Relaxed structures from a DFT study of the MnP-type NiSi(010) / 7 H atoms per nm² / MnP-type NiSi(010) junction

They can include metastable forms and reference structures, such as a clean host or a free molecule. Learned potentials proposed many of the starting structures, and made any amorphous part.

The stack (4 H, 55 Ni and 55 Si atoms), relaxed in r2SCAN under constraints:
114
Lattice="7.5598 0 0 0.6486 7.5319 0 0 0 35" pbc="T T F"
Si 1.579 0.156 6.5
Si 6.043 0.783 6.5
Ni 2.607 2.285 6.5
Ni 0.377 3.708 6.5
Si 5.684 3.922 6.5
Si 2.587 4.549 6.5
Ni 6.711 6.051 6.5
Ni 4.482 7.474 6.5
Ni 0 0 8.172
Si 4.124 1.502 8.172
Si 1.027 2.13 8.172
Ni 6.333 2.343 8.172
Ni 4.104 3.766 8.172
Si 0.668 5.268 8.172
Si 5.132 5.896 8.172
Ni 2.878 6.109 8.172
Si 1.579 0.156 9.844
Si 6.043 0.783 9.844
Ni 2.607 2.285 9.844
Ni 0.377 3.708 9.844
Si 5.684 3.922 9.844
Si 2.587 4.549 9.844
Ni 6.711 6.051 9.844
Ni 4.482 7.474 9.844
Ni 7.558 0.002 11.515
Si 4.131 1.482 11.528
Si 1.02 2.127 11.501
Ni 6.331 2.344 11.517
Ni 4.108 3.764 11.516
Si 0.66 5.27 11.508
Si 5.13 5.916 11.525
Ni 2.878 6.12 11.516
Ni 2.609 2.273 13.142
Si 2.56 4.54 13.144
Si 1.584 0.16 13.185
Si 6.053 0.781 13.193
Ni 0.371 3.703 13.176
Si 5.69 3.944 13.168
Ni 6.708 6.053 13.201
Ni 4.498 7.482 13.26
Si 1.048 2.122 14.823
Ni 4.067 3.75 14.753
Si 0.72 5.281 14.816
Ni 2.893 6.108 14.812
Ni 0.023 0.013 14.882
Ni 6.338 2.338 14.857
Si 5.14 5.91 14.926
Si 4.068 1.465 14.962
H 5.373 3.5 15.506
Si 1.745 0.142 16.512
Si 5.921 0.717 16.513
Ni 2.588 2.326 16.511
H 6.746 2.652 16.517
Ni 0.425 3.741 16.508
H 6.599 4.538 16.452
Si 2.687 4.59 16.512
Ni 6.77 6.06 16.51
H 5.4 3.537 17.54
Ni 0.022 0.012 18.14
Si 4.068 1.466 18.061
Si 5.142 5.91 18.095
Si 1.049 2.123 18.199
Ni 6.34 2.34 18.169
Si 0.715 5.278 18.204
Ni 2.893 6.108 18.211
Ni 4.071 3.75 18.268
Si 1.583 0.155 19.841
Si 6.06 0.779 19.835
Ni 0.372 3.703 19.85
Ni 6.707 6.05 19.824
Ni 4.498 7.481 19.763
Ni 2.609 2.273 19.881
Si 5.689 3.937 19.861
Si 2.565 4.538 19.88
Si 4.136 1.479 21.492
Si 1.021 2.121 21.52
Ni 6.334 2.339 21.517
Ni 4.11 3.759 21.517
Si 0.665 5.269 21.514
Si 5.128 5.911 21.493
Ni 2.88 6.115 21.515
Ni 0.651 7.53 21.521
Si 1.585 0.155 23.188
Si 6.038 0.78 23.185
Ni 2.613 2.278 23.17
Ni 0.38 3.704 23.184
Si 5.685 3.924 23.183
Si 2.589 4.546 23.184
Ni 6.712 6.047 23.173
Ni 4.488 7.466 23.18
Si 4.126 1.501 24.85
Si 1.03 2.128 24.85
Ni 6.336 2.341 24.85
Ni 4.107 3.764 24.85
Si 0.67 5.267 24.85
Si 5.134 5.894 24.85
Ni 2.88 6.107 24.85
Ni 0.651 7.53 24.85
Si 1.582 0.154 26.522
Si 6.045 0.781 26.522
Ni 2.609 2.284 26.522
Ni 0.38 3.706 26.522
Si 5.686 3.92 26.522
Si 2.59 4.547 26.522
Ni 6.713 6.05 26.522
Ni 4.484 7.472 26.522
Si 4.126 1.501 28.194
Si 1.03 2.128 28.194
Ni 6.336 2.341 28.194
Ni 4.107 3.764 28.194
Si 0.67 5.267 28.194
Si 5.134 5.894 28.194
Ni 2.88 6.107 28.194
Ni 0.651 7.53 28.194

The stack (4 H, 55 Ni and 55 Si atoms), relaxed in r2SCAN under constraints:
114
Lattice="7.5598 0 0 0.6486 7.5319 0 0 0 35" pbc="T T F"
Si 1.579 0.156 6.5
Si 6.043 0.783 6.5
Ni 2.607 2.285 6.5
Ni 0.377 3.708 6.5
Si 5.684 3.922 6.5
Si 2.587 4.549 6.5
Ni 6.711 6.051 6.5
Ni 4.482 7.474 6.5
Ni 0 0 8.172
Si 4.124 1.502 8.172
Si 1.027 2.13 8.172
Ni 6.333 2.343 8.172
Ni 4.104 3.766 8.172
Si 0.668 5.268 8.172
Si 5.132 5.896 8.172
Ni 2.878 6.109 8.172
Si 1.579 0.156 9.844
Si 6.043 0.783 9.844
Ni 2.607 2.285 9.844
Ni 0.377 3.708 9.844
Si 5.684 3.922 9.844
Si 2.587 4.549 9.844
Ni 6.711 6.051 9.844
Ni 4.482 7.474 9.844
Ni 7.559 0.001 11.521
Si 4.13 1.499 11.505
Si 1.02 2.131 11.512
Ni 6.331 2.35 11.518
Ni 4.102 3.767 11.512
Si 0.672 5.265 11.519
Si 5.131 5.892 11.508
Ni 2.878 6.114 11.514
Si 1.58 0.142 13.195
Si 6.03 0.77 13.172
Ni 2.612 2.289 13.154
Ni 0.387 3.717 13.211
Si 5.671 3.916 13.192
Si 2.603 4.556 13.194
Ni 6.709 6.038 13.184
Ni 4.482 7.467 13.174
Si 4.122 1.499 14.833
Si 1.06 2.134 14.836
Ni 6.342 2.334 14.833
Si 5.11 5.853 14.834
Ni 7.557 0.017 14.856
Ni 4.106 3.752 14.908
Si 0.671 5.272 14.898
Ni 2.873 6.102 14.882
H 7.108 3.135 15.908
Ni 6.698 6.065 16.446
Si 1.571 0.155 16.538
Si 6.026 0.794 16.534
Ni 2.586 2.233 16.521
Si 2.416 4.454 16.511
Ni 4.478 7.472 16.485
Si 5.758 3.962 16.592
H 5.352 6.381 17.253
Si 0.542 5.223 18.088
H 4.231 5.232 18.11
Si 4.073 1.407 18.218
Si 0.997 2.132 18.193
Ni 4.054 3.667 18.159
Ni 2.858 6.042 18.155
Ni 8.171 7.504 18.174
Ni 6.267 2.303 18.273
H 5.353 6.291 19.162
Si 1.556 0.097 19.829
Ni 0.336 3.7 19.803
Si 5.625 3.916 19.841
Si 2.553 4.511 19.846
Si 6.017 0.721 19.894
Ni 2.577 2.248 19.88
Ni 6.695 6.008 19.948
Ni 4.46 7.422 19.908
Si 4.108 1.471 21.54
Si 0.993 2.094 21.518
Ni 6.311 2.322 21.511
Ni 4.069 3.731 21.538
Si 0.659 5.218 21.528
Ni 2.846 6.07 21.529
Ni 8.198 7.495 21.544
Si 5.091 5.835 21.567
Si 1.559 0.122 23.207
Si 6.025 0.753 23.196
Ni 2.579 2.247 23.195
Ni 0.356 3.664 23.201
Si 5.662 3.874 23.205
Si 2.555 4.514 23.206
Ni 6.691 6.01 23.196
Ni 4.459 7.439 23.205
Si 4.1 1.466 24.872
Si 1.004 2.093 24.872
Ni 6.31 2.307 24.872
Ni 4.08 3.729 24.872
Si 0.644 5.232 24.872
Si 5.108 5.859 24.872
Ni 2.854 6.073 24.872
Ni 8.185 7.495 24.872
Si 1.556 0.119 26.544
Si 6.019 0.746 26.544
Ni 2.583 2.249 26.544
Ni 0.354 3.672 26.544
Si 5.66 3.885 26.544
Si 2.564 4.512 26.544
Ni 6.687 6.015 26.544
Ni 4.458 7.438 26.544
Si 4.1 1.466 28.216
Si 1.004 2.093 28.216
Ni 6.31 2.307 28.216
Ni 4.08 3.729 28.216
Si 0.644 5.232 28.216
Si 5.108 5.859 28.216
Ni 2.854 6.073 28.216
Ni 8.185 7.495 28.216

The stack (4 H, 55 Ni and 55 Si atoms), relaxed in r2SCAN under constraints:
114
Lattice="7.5598 0 0 0.6486 7.5319 0 0 0 35" pbc="T T F"
Si 1.579 0.156 6.5
Si 6.043 0.783 6.5
Ni 2.607 2.285 6.5
Ni 0.377 3.708 6.5
Si 5.684 3.922 6.5
Si 2.587 4.549 6.5
Ni 6.711 6.051 6.5
Ni 4.482 7.474 6.5
Ni 0 0 8.172
Si 4.124 1.502 8.172
Si 1.027 2.13 8.172
Ni 6.333 2.343 8.172
Ni 4.104 3.766 8.172
Si 0.668 5.268 8.172
Si 5.132 5.896 8.172
Ni 2.878 6.109 8.172
Si 1.579 0.156 9.844
Si 6.043 0.783 9.844
Ni 2.607 2.285 9.844
Ni 0.377 3.708 9.844
Si 5.684 3.922 9.844
Si 2.587 4.549 9.844
Ni 6.711 6.051 9.844
Ni 4.482 7.474 9.844
Ni 7.55 0.008 11.515
Si 4.127 1.5 11.517
Si 1.033 2.119 11.513
Ni 6.331 2.338 11.528
Ni 4.101 3.763 11.503
Si 0.673 5.283 11.497
Si 5.134 5.898 11.51
Ni 2.878 6.117 11.509
Ni 0.393 3.713 13.131
Si 1.582 0.161 13.176
Si 6.043 0.788 13.234
Ni 2.604 2.273 13.205
Si 5.689 3.923 13.161
Si 2.588 4.536 13.161
Ni 6.709 6.055 13.19
Ni 4.478 7.472 13.175
Ni 6.325 2.421 14.782
Ni 4.089 3.758 14.835
Si 0.679 5.244 14.807
Si 5.092 5.866 14.812
Ni 2.87 6.103 14.819
Ni 0.682 7.515 14.832
Si 4.169 1.496 14.863
Si 0.991 2.132 14.867
H 7.694 7.316 16.355
H 5.996 7.525 16.352
Si 1.559 0.169 16.528
Ni 2.646 2.309 16.503
Ni 0.365 3.739 16.515
Si 5.678 3.928 16.487
Si 2.564 4.572 16.515
Ni 6.682 6.071 16.451
Ni 4.432 7.469 16.521
H 5.878 1.397 17.353
H 0.514 0.747 17.648
Si 4.215 1.543 18.115
Si 0.993 2.238 18.145
Ni 4.096 3.824 18.183
Si 0.652 5.447 18.185
Si 5.159 5.914 18.171
Ni 2.88 6.126 18.179
Ni 6.311 2.498 18.279
Si 1.605 0.111 19.827
Si 6.091 0.836 19.848
Ni 2.58 2.278 19.776
Ni 4.519 7.521 19.8
Ni 0.364 3.771 19.854
Si 5.654 4.007 19.899
Si 2.576 4.569 19.851
Ni 6.7 6.1 19.859
Ni 0.014 0.041 21.469
Si 4.112 1.532 21.486
Si 1.037 2.172 21.493
Ni 6.332 2.391 21.536
Ni 4.082 3.793 21.54
Si 0.675 5.312 21.508
Si 5.121 5.933 21.52
Ni 2.883 6.14 21.547
Si 1.571 0.2 23.177
Si 6.041 0.814 23.177
Ni 2.607 2.312 23.178
Ni 0.377 3.74 23.174
Si 5.682 3.965 23.195
Si 2.575 4.572 23.198
Ni 6.717 6.088 23.174
Ni 4.481 7.508 23.18
Ni 7.556 0.035 24.849
Si 4.12 1.537 24.849
Si 1.024 2.164 24.849
Ni 6.33 2.378 24.849
Ni 4.101 3.801 24.849
Si 0.664 5.303 24.849
Si 5.128 5.93 24.849
Ni 2.874 6.144 24.849
Si 1.576 0.19 26.521
Si 6.039 0.818 26.521
Ni 2.603 2.32 26.521
Ni 0.374 3.743 26.521
Si 5.68 3.956 26.521
Si 2.584 4.584 26.521
Ni 6.707 6.086 26.521
Ni 4.478 7.509 26.521
Ni 7.556 0.035 28.193
Si 4.12 1.537 28.193
Si 1.024 2.164 28.193
Ni 6.33 2.378 28.193
Ni 4.101 3.801 28.193
Si 0.664 5.303 28.193
Si 5.128 5.93 28.193
Ni 2.874 6.144 28.193

The stack (4 H, 55 Ni and 55 Si atoms), relaxed in r2SCAN under constraints:
114
Lattice="7.5598 0 0 0.6486 7.5319 0 0 0 35" pbc="T T F"
Si 1.579 0.156 6.5
Si 6.043 0.783 6.5
Ni 2.607 2.285 6.5
Ni 0.377 3.708 6.5
Si 5.684 3.922 6.5
Si 2.587 4.549 6.5
Ni 6.711 6.051 6.5
Ni 4.482 7.474 6.5
Ni 0 0 8.172
Si 4.124 1.502 8.172
Si 1.027 2.13 8.172
Ni 6.333 2.343 8.172
Ni 4.104 3.766 8.172
Si 0.668 5.268 8.172
Si 5.132 5.896 8.172
Ni 2.878 6.109 8.172
Si 1.579 0.156 9.844
Si 6.043 0.783 9.844
Ni 2.607 2.285 9.844
Ni 0.377 3.708 9.844
Si 5.684 3.922 9.844
Si 2.587 4.549 9.844
Ni 6.711 6.051 9.844
Ni 4.482 7.474 9.844
Ni 7.549 0.001 11.521
Si 4.122 1.502 11.506
Si 1.024 2.13 11.501
Ni 6.327 2.344 11.519
Ni 4.108 3.77 11.522
Si 0.656 5.276 11.515
Si 5.147 5.892 11.529
Ni 2.881 6.114 11.504
Si 1.595 0.182 13.156
Si 6.027 0.767 13.183
Ni 2.609 2.3 13.161
Ni 0.377 3.705 13.172
Si 5.69 3.913 13.199
Si 2.584 4.564 13.167
Ni 4.481 7.463 13.164
Ni 6.699 6.033 13.258
Ni 0.007 0.014 14.803
Si 4.119 1.51 14.823
Si 1.025 2.139 14.836
Ni 4.081 3.771 14.823
Si 0.713 5.285 14.814
Ni 2.867 6.13 14.829
Ni 6.33 2.296 14.87
Si 5.145 5.907 14.944
Ni 4.437 7.49 16.432
Si 1.525 0.173 16.509
Si 6.042 0.561 16.529
Ni 2.584 2.271 16.505
Si 5.578 3.721 16.521
Ni 0.356 3.79 16.549
Si 2.598 4.545 16.537
H 6.78 4.912 16.488
H 4.395 6.179 17.317
Ni 0.024 0.018 18.228
Si 4.131 1.413 18.187
Si 1.051 2.138 18.212
Ni 6.35 2.318 18.193
Ni 4.081 3.642 18.198
Ni 3.017 6.12 18.177
Si 0.772 5.314 18.252
H 5.86 5.393 18.831
H 4.347 6.282 18.997
Si 5.722 3.94 19.79
Si 1.6 0.178 19.894
Si 6.048 0.763 19.861
Ni 2.624 2.279 19.895
Ni 0.437 3.701 19.883
Si 2.651 4.55 19.851
Ni 6.778 6.04 19.875
Ni 4.484 7.506 19.973
Ni 6.365 2.358 21.526
Ni 4.157 3.801 21.505
Si 0.719 5.267 21.545
Si 5.185 5.902 21.549
Ni 0.671 7.531 21.549
Si 4.166 1.545 21.571
Si 1.058 2.131 21.558
Ni 2.91 6.117 21.574
Si 1.612 0.17 23.218
Si 6.081 0.798 23.213
Ni 2.648 2.298 23.22
Ni 0.413 3.712 23.211
Si 5.718 3.933 23.209
Si 2.628 4.553 23.221
Ni 6.757 6.06 23.22
Ni 4.523 7.482 23.21
Ni 0.038 0.011 24.885
Si 4.161 1.513 24.885
Si 1.065 2.141 24.885
Ni 6.371 2.354 24.885
Ni 4.142 3.777 24.885
Si 0.706 5.279 24.885
Si 5.169 5.907 24.885
Ni 2.916 6.12 24.885
Si 1.617 0.167 26.557
Si 6.081 0.794 26.557
Ni 2.644 2.296 26.557
Ni 0.415 3.719 26.557
Si 5.721 3.933 26.557
Si 2.625 4.56 26.557
Ni 6.749 6.062 26.557
Ni 4.519 7.485 26.557
Ni 0.038 0.011 28.229
Si 4.161 1.513 28.229
Si 1.065 2.141 28.229
Ni 6.371 2.354 28.229
Ni 4.142 3.777 28.229
Si 0.706 5.279 28.229
Si 5.169 5.907 28.229
Ni 2.916 6.12 28.229

The stack (4 H, 54 Ni and 54 Si atoms), relaxed in r2SCAN under constraints:
112
Lattice="7.5598 0 0 0.6486 7.5319 0 0 0 35" pbc="T T F"
Si 1.579 0.156 6.5
Si 6.043 0.783 6.5
Ni 2.607 2.285 6.5
Ni 0.377 3.708 6.5
Si 5.684 3.922 6.5
Si 2.587 4.549 6.5
Ni 6.711 6.051 6.5
Ni 4.482 7.474 6.5
Ni 0 0 8.172
Si 4.124 1.502 8.172
Si 1.027 2.13 8.172
Ni 6.333 2.343 8.172
Ni 4.104 3.766 8.172
Si 0.668 5.268 8.172
Si 5.132 5.896 8.172
Ni 2.878 6.109 8.172
Si 1.579 0.156 9.844
Si 6.043 0.783 9.844
Ni 2.607 2.285 9.844
Ni 0.377 3.708 9.844
Si 5.684 3.922 9.844
Si 2.587 4.549 9.844
Ni 6.711 6.051 9.844
Ni 4.482 7.474 9.844
Ni 0.001 0.004 11.508
Si 4.118 1.509 11.526
Si 1.042 2.115 11.521
Ni 6.342 2.34 11.504
Ni 4.095 3.767 11.519
Si 0.679 5.27 11.501
Si 5.126 5.907 11.504
Ni 2.874 6.117 11.509
Si 5.727 3.928 13.126
Ni 6.737 6.066 13.135
Si 1.572 0.132 13.203
Si 6.059 0.794 13.202
Ni 2.578 2.27 13.246
Ni 0.396 3.7 13.159
Si 2.568 4.559 13.18
Ni 4.473 7.484 13.182
Ni 4.114 3.767 14.717
Si 5.123 5.859 14.739
Ni 6.324 2.354 14.835
Si 0.687 5.287 14.844
Ni 0.023 0.035 14.871
Si 4.087 1.518 14.875
Ni 2.869 6.055 14.878
Si 1.056 2.178 14.977
H 1.103 0.771 15.841
Si 5.625 3.937 16.403
Si 2.567 4.232 16.436
Ni 6.704 6.021 16.381
H 3.03 6.875 16.42
Ni 4.564 7.429 16.425
Si 6.07 0.738 16.497
Ni 0.331 3.717 16.48
Si 4.075 1.546 17.959
Ni 6.273 2.369 18.022
H 0.299 2.803 17.994
Si 0.646 5.431 18.005
Ni 2.867 6.127 17.961
Ni 4.107 3.79 18.095
Si 5.164 5.882 18.069
H 1.801 7.329 18.156
Si 6.129 0.765 19.575
Ni 0.397 3.694 19.558
Si 2.56 4.535 19.617
Ni 4.526 7.477 19.644
Si 1.656 0.239 19.66
Ni 2.702 2.276 19.692
Si 5.712 3.953 19.709
Ni 6.723 6.051 19.725
Si 1.044 2.161 21.233
Ni 0.683 7.529 21.245
Si 4.181 1.508 21.294
Ni 6.364 2.339 21.288
Ni 4.118 3.781 21.341
Si 0.69 5.243 21.262
Si 5.116 5.888 21.33
Ni 2.873 6.116 21.274
Si 1.591 0.167 22.941
Si 6.076 0.778 22.943
Ni 2.624 2.282 22.925
Ni 6.745 6.05 22.945
Ni 0.406 3.701 22.955
Si 5.719 3.92 22.967
Si 2.595 4.553 22.955
Ni 4.499 7.476 22.961
Ni 0.024 0.002 24.616
Si 4.148 1.504 24.616
Si 1.052 2.131 24.616
Ni 6.358 2.345 24.616
Ni 4.129 3.767 24.616
Si 0.692 5.27 24.616
Si 5.156 5.897 24.616
Ni 2.902 6.111 24.616
Si 1.604 0.157 26.288
Si 6.067 0.784 26.288
Ni 2.631 2.287 26.288
Ni 0.402 3.71 26.288
Si 5.708 3.923 26.288
Si 2.612 4.55 26.288
Ni 6.735 6.053 26.288
Ni 4.506 7.476 26.288
Ni 0.024 0.002 27.96
Si 4.148 1.504 27.96
Si 1.052 2.131 27.96
Ni 6.358 2.345 27.96
Ni 4.129 3.767 27.96
Si 0.692 5.27 27.96
Si 5.156 5.897 27.96
Ni 2.902 6.111 27.96

The stack (4 H, 56 Ni and 56 Si atoms), relaxed in r2SCAN under constraints:
116
Lattice="7.5598 0 0 0.6486 7.5319 0 0 0 35" pbc="T T F"
Si 1.579 0.156 6.5
Si 6.043 0.783 6.5
Ni 2.607 2.285 6.5
Ni 0.377 3.708 6.5
Si 5.684 3.922 6.5
Si 2.587 4.549 6.5
Ni 6.711 6.051 6.5
Ni 4.482 7.474 6.5
Ni 0 0 8.172
Si 4.124 1.502 8.172
Si 1.027 2.13 8.172
Ni 6.333 2.343 8.172
Ni 4.104 3.766 8.172
Si 0.668 5.268 8.172
Si 5.132 5.896 8.172
Ni 2.878 6.109 8.172
Si 1.579 0.156 9.844
Si 6.043 0.783 9.844
Ni 2.607 2.285 9.844
Ni 0.377 3.708 9.844
Si 5.684 3.922 9.844
Si 2.587 4.549 9.844
Ni 6.711 6.051 9.844
Ni 4.482 7.474 9.844
Ni 7.556 0.004 11.519
Si 4.126 1.499 11.511
Si 1.025 2.128 11.506
Ni 6.33 2.346 11.521
Ni 4.101 3.766 11.518
Si 0.674 5.269 11.504
Si 5.128 5.894 11.505
Ni 2.876 6.114 11.52
Si 1.58 0.155 13.185
Si 6.039 0.787 13.19
Ni 2.606 2.284 13.177
Ni 0.377 3.711 13.182
Si 5.682 3.922 13.182
Si 2.581 4.548 13.179
Ni 6.718 6.052 13.169
Ni 4.482 7.47 13.192
Si 1.025 2.152 14.838
Si 5.162 5.89 14.836
Si 4.123 1.506 14.851
Ni 6.328 2.349 14.872
Ni 4.091 3.769 14.857
Si 0.651 5.264 14.861
Ni 2.878 6.09 14.874
Ni 8.206 7.527 14.858
Si 1.508 0.257 16.517
Si 6.049 0.79 16.545
Si 5.642 3.932 16.531
Ni 4.476 7.485 16.541
Ni 2.605 2.26 16.567
Ni 0.356 3.707 16.552
Si 2.57 4.475 16.565
Ni 6.699 6.054 16.56
H 3.301 6.3 16.563
Si 4.123 1.476 18.222
H 7.522 3.512 18.242
Si 0.699 5.328 18.195
Ni 0.02 0.022 18.255
Si 1.109 2.028 18.289
Ni 6.349 2.325 18.264
Ni 4.134 3.766 18.269
Si 5.183 5.891 18.281
Ni 2.909 6.106 18.267
H 3.877 3.391 19.946
Si 1.667 0.174 19.998
Si 5.928 0.887 19.977
Ni 2.598 2.324 19.978
Ni 0.399 3.741 19.957
Si 5.739 3.969 20.005
Si 2.48 4.658 19.971
Ni 6.724 6.083 19.975
H 7.983 7.179 19.983
Ni 4.515 7.481 19.959
Ni 0.019 0.004 21.666
Si 4.117 1.479 21.708
Si 1.032 2.143 21.671
Ni 6.337 2.348 21.661
Ni 4.115 3.768 21.672
Si 0.666 5.249 21.72
Si 5.141 5.906 21.672
Ni 2.884 6.107 21.669
Ni 2.611 2.278 23.342
Ni 6.715 6.048 23.343
Si 1.583 0.15 23.363
Si 6.053 0.785 23.356
Ni 0.381 3.692 23.359
Si 5.687 3.916 23.363
Si 2.596 4.547 23.361
Ni 4.487 7.46 23.357
Si 4.127 1.497 25.028
Si 1.031 2.125 25.028
Ni 6.337 2.338 25.028
Ni 4.108 3.761 25.028
Si 0.672 5.263 25.028
Si 5.135 5.89 25.028
Ni 2.882 6.104 25.028
Ni 0.653 7.527 25.028
Si 1.583 0.15 26.7
Si 6.047 0.778 26.7
Ni 2.611 2.28 26.7
Ni 0.381 3.703 26.7
Si 5.687 3.916 26.7
Si 2.591 4.544 26.7
Ni 6.715 6.046 26.7
Ni 4.486 7.469 26.7
Si 4.127 1.497 28.372
Si 1.031 2.125 28.372
Ni 6.337 2.338 28.372
Ni 4.108 3.761 28.372
Si 0.672 5.263 28.372
Si 5.135 5.89 28.372
Ni 2.882 6.104 28.372
Ni 0.653 7.527 28.372

One of the parted halves (1 H, 27 Ni and 27 Si atoms), relaxed in r2SCAN with the first 24 atoms held:
55
Lattice="7.5598 0 0 0.6486 7.5319 0 0 0 35" pbc="T T F"
Si 1.579 0.156 6.5
Si 6.043 0.783 6.5
Ni 2.607 2.285 6.5
Ni 0.377 3.708 6.5
Si 5.684 3.922 6.5
Si 2.587 4.549 6.5
Ni 6.711 6.051 6.5
Ni 4.482 7.474 6.5
Ni 0 0 8.172
Si 4.124 1.502 8.172
Si 1.027 2.13 8.172
Ni 6.333 2.343 8.172
Ni 4.104 3.766 8.172
Si 0.668 5.268 8.172
Si 5.132 5.896 8.172
Ni 2.878 6.109 8.172
Si 1.579 0.156 9.844
Si 6.043 0.783 9.844
Ni 2.607 2.285 9.844
Ni 0.377 3.708 9.844
Si 5.684 3.922 9.844
Si 2.587 4.549 9.844
Ni 6.711 6.051 9.844
Ni 4.482 7.474 9.844
Ni 0 0.011 11.516
Si 4.113 1.512 11.51
Si 1.04 2.14 11.52
Ni 6.328 2.355 11.499
Ni 4.096 3.774 11.526
Si 0.678 5.279 11.507
Si 5.129 5.893 11.507
Ni 2.879 6.104 11.493
Si 1.627 0.157 13.124
Ni 0.391 3.717 13.131
Si 5.998 0.799 13.158
Ni 2.619 2.263 13.225
Si 5.691 3.948 13.172
Si 2.578 4.547 13.208
Ni 6.698 6.055 13.157
Ni 4.494 7.465 13.155
Ni 7.557 0.005 14.622
Ni 6.323 2.387 14.746
Si 0.959 2.048 14.822
Ni 4.131 3.768 14.83
Ni 2.825 6.112 14.833
Si 4.259 1.48 14.915
Si 0.578 5.314 14.851
Si 5.157 5.937 14.904
Ni 2.623 2.23 16.238
Ni 0.431 3.646 16.269
Si 5.867 4.091 16.299
Ni 4.319 7.43 16.29
Si 1.478 0.216 16.445
Si 2.502 4.481 16.359
H 1.247 7.45 17.615

One of the parted halves (3 H, 28 Ni and 28 Si atoms), relaxed in r2SCAN with the first 24 atoms held:
59
Lattice="7.5598 0 0 0.6486 7.5319 0 0 0 35" pbc="T T F"
Ni 0.038 0.037 24.865
Si 4.161 1.539 24.865
Si 1.065 2.166 24.865
Ni 6.371 2.38 24.865
Ni 4.142 3.803 24.865
Si 0.706 5.305 24.865
Si 5.169 5.932 24.865
Ni 2.916 6.146 24.865
Si 1.617 0.192 26.537
Si 6.081 0.82 26.537
Ni 2.645 2.322 26.537
Ni 0.415 3.745 26.537
Si 5.721 3.958 26.537
Si 2.625 4.585 26.537
Ni 6.749 6.088 26.537
Ni 4.519 7.511 26.537
Ni 0.038 0.037 28.209
Si 4.161 1.539 28.209
Si 1.065 2.166 28.209
Ni 6.371 2.38 28.209
Ni 4.142 3.803 28.209
Si 0.706 5.305 28.209
Si 5.169 5.932 28.209
Ni 2.916 6.146 28.209
H 3.802 1.099 16.83
H 5.642 6.221 16.828
H 0.418 4.775 16.863
Si 4.185 1.6 18.186
Si 0.756 5.336 18.208
Si 5.111 5.904 18.188
Si 0.964 2.091 18.389
Ni 4.111 3.862 18.449
Ni 0.043 0.059 18.469
Ni 6.321 2.408 18.466
Ni 2.87 6.143 18.458
Ni 6.76 6.058 19.838
Ni 4.549 7.496 19.836
Si 1.684 0.203 19.915
Si 6.011 0.768 19.862
Ni 2.66 2.301 19.859
Ni 0.415 3.757 19.918
Si 5.75 4.026 19.872
Si 2.562 4.546 19.897
Ni 0.033 0.039 21.537
Si 4.165 1.523 21.523
Si 1.064 2.161 21.519
Ni 6.358 2.376 21.512
Ni 4.147 3.8 21.526
Si 5.184 5.935 21.525
Ni 2.923 6.143 21.548
Si 0.706 5.32 21.553
Si 1.619 0.188 23.198
Si 6.079 0.826 23.19
Ni 2.647 2.313 23.195
Ni 0.418 3.738 23.194
Si 5.72 3.952 23.193
Si 2.629 4.578 23.197
Ni 6.749 6.089 23.216
Ni 4.525 7.504 23.214

One of the parted halves (2 H, 27 Ni and 27 Si atoms), relaxed in r2SCAN with the first 24 atoms held:
56
Lattice="7.5598 0 0 0.6486 7.5319 0 0 0 35" pbc="T T F"
Si 1.579 0.156 6.5
Si 6.043 0.783 6.5
Ni 2.607 2.285 6.5
Ni 0.377 3.708 6.5
Si 5.684 3.922 6.5
Si 2.587 4.549 6.5
Ni 6.711 6.051 6.5
Ni 4.482 7.474 6.5
Ni 0 0 8.172
Si 4.124 1.502 8.172
Si 1.027 2.13 8.172
Ni 6.333 2.343 8.172
Ni 4.104 3.766 8.172
Si 0.668 5.268 8.172
Si 5.132 5.896 8.172
Ni 2.878 6.109 8.172
Si 1.579 0.156 9.844
Si 6.043 0.783 9.844
Ni 2.607 2.285 9.844
Ni 0.377 3.708 9.844
Si 5.684 3.922 9.844
Si 2.587 4.549 9.844
Ni 6.711 6.051 9.844
Ni 4.482 7.474 9.844
Ni 7.559 0.005 11.51
Si 4.108 1.511 11.512
Si 1.037 2.143 11.52
Ni 6.327 2.356 11.498
Ni 4.096 3.776 11.534
Si 0.676 5.273 11.516
Si 5.134 5.893 11.509
Ni 2.883 6.103 11.487
Si 1.623 0.145 13.119
Si 6.008 0.789 13.143
Ni 2.616 2.265 13.224
Ni 0.403 3.718 13.154
Si 5.699 3.954 13.172
Si 2.581 4.564 13.216
Ni 6.691 6.048 13.173
Ni 4.489 7.459 13.158
Ni 8.195 7.521 14.611
Ni 6.327 2.384 14.732
Si 4.258 1.506 14.842
Si 0.968 2.017 14.82
Ni 4.132 3.768 14.818
Si 0.577 5.314 14.875
Ni 2.843 6.108 14.884
Si 5.171 5.951 14.959
Ni 2.643 2.192 16.31
Ni 0.441 3.613 16.252
Si 5.882 4.073 16.292
Ni 4.297 7.528 16.295
Si 1.416 0.171 16.424
Si 2.506 4.434 16.362
H 3.601 1.246 17.277
H 1.285 7.462 17.671
